Relaxed structures: Rb2CdZrO4

In Rb2CdZrO4, a fraction x of the Rb atoms was replaced by Cs. Every composition used one cell of 8 atoms with 2 of these sites, and the atoms and the lattice relaxed.

Rb2CdZrO4 (I-4), relaxed in optB88-vdW (VASP):
{"group": "I-4", "cell": {"a": 6.239, "c": 8.224}, "sites": [["Cd", "2b", 0, 0, 0.5], ["O", "8g", 0.1497, 0.2765, 0.3784], ["Rb", "2a", 0, 0, 0], ["Rb", "2d", 0, 0.5, 0.75], ["Zr", "2c", 0, 0.5, 0.25]]}

Rb2CdZrO4 (I-4), relaxed in r2SCAN+D3(BJ) (our DFT code):
{"group": "I-4", "cell": {"a": 6.203, "c": 8.123}, "sites": [["Cd", "2b", 0, 0, 0.5], ["O", "8g", 0.1478, 0.2758, 0.3794], ["Rb", "2a", 0, 0, 0], ["Rb", "2d", 0, 0.5, 0.75], ["Zr", "2c", 0, 0.5, 0.25]]}

Rb2CdZrO4 (I-4), relaxed in LDA (CP2K):
{"group": "I-4", "cell": {"a": 6.116, "c": 8.045}, "sites": [["Cd", "2b", 0, 0, 0.5], ["O", "8g", 0.1524, 0.2759, 0.3788], ["Rb", "2a", 0, 0, 0], ["Rb", "2d", 0, 0.5, 0.75], ["Zr", "2c", 0, 0.5, 0.25]]}

CsRbCdZrO4 (I-4), relaxed in PBEsol (our DFT code):
{"group": "I-4", "cell": {"a": 6.082, "c": 9.043}, "sites": [["Cd", "2b", 0, 0, 0.5], ["Cs", "2a", 0, 0, 0], ["O", "8g", 0.136, 0.2641, 0.3671], ["Rb", "2d", 0, 0.5, 0.75], ["Zr", "2c", 0, 0.5, 0.25]]}

CsRbCdZrO4 (I-4), relaxed in optB88-vdW (VASP):
{"group": "I-4", "cell": {"a": 6.252, "c": 8.716}, "sites": [["Cd", "2b", 0, 0, 0.5], ["Cs", "2a", 0, 0, 0], ["O", "8g", 0.1371, 0.2682, 0.3699], ["Rb", "2d", 0, 0.5, 0.75], ["Zr", "2c", 0, 0.5, 0.25]]}

CsRbCdZrO4 (I-4), relaxed in r2SCAN+D3(BJ) (our DFT code):
{"group": "I-4", "cell": {"a": 6.227, "c": 8.597}, "sites": [["Cd", "2b", 0, 0, 0.5], ["Cs", "2a", 0, 0, 0], ["O", "8g", 0.1346, 0.2679, 0.3711], ["Rb", "2d", 0, 0.5, 0.75], ["Zr", "2c", 0, 0.5, 0.25]]}

CsRbCdZrO4 (I-4), relaxed in LDA (CP2K):
{"group": "I-4", "cell": {"a": 6.084, "c": 8.717}, "sites": [["Cd", "2b", 0, 0, 0.5], ["Cs", "2a", 0, 0, 0], ["O", "8g", 0.1398, 0.2651, 0.3676], ["Rb", "2d", 0, 0.5, 0.75], ["Zr", "2c", 0, 0.5, 0.25]]}

Cs2CdZrO4 (I-4), relaxed in optB88-vdW (VASP):
{"group": "I-4", "cell": {"a": 6.395, "c": 8.542}, "sites": [["Cd", "2b", 0, 0, 0.5], ["Cs", "2a", 0, 0, 0], ["Cs", "2d", 0, 0.5, 0.75], ["O", "8g", 0.128, 0.2737, 0.3761], ["Zr", "2c", 0, 0.5, 0.25]]}

Cs2CdZrO4 (I-4), relaxed in r2SCAN+D3(BJ) (our DFT code):
{"group": "I-4", "cell": {"a": 6.354, "c": 8.493}, "sites": [["Cd", "2b", 0, 0, 0.5], ["Cs", "2a", 0, 0, 0], ["Cs", "2d", 0, 0.5, 0.75], ["O", "8g", 0.1252, 0.2727, 0.3765], ["Zr", "2c", 0, 0.5, 0.25]]}
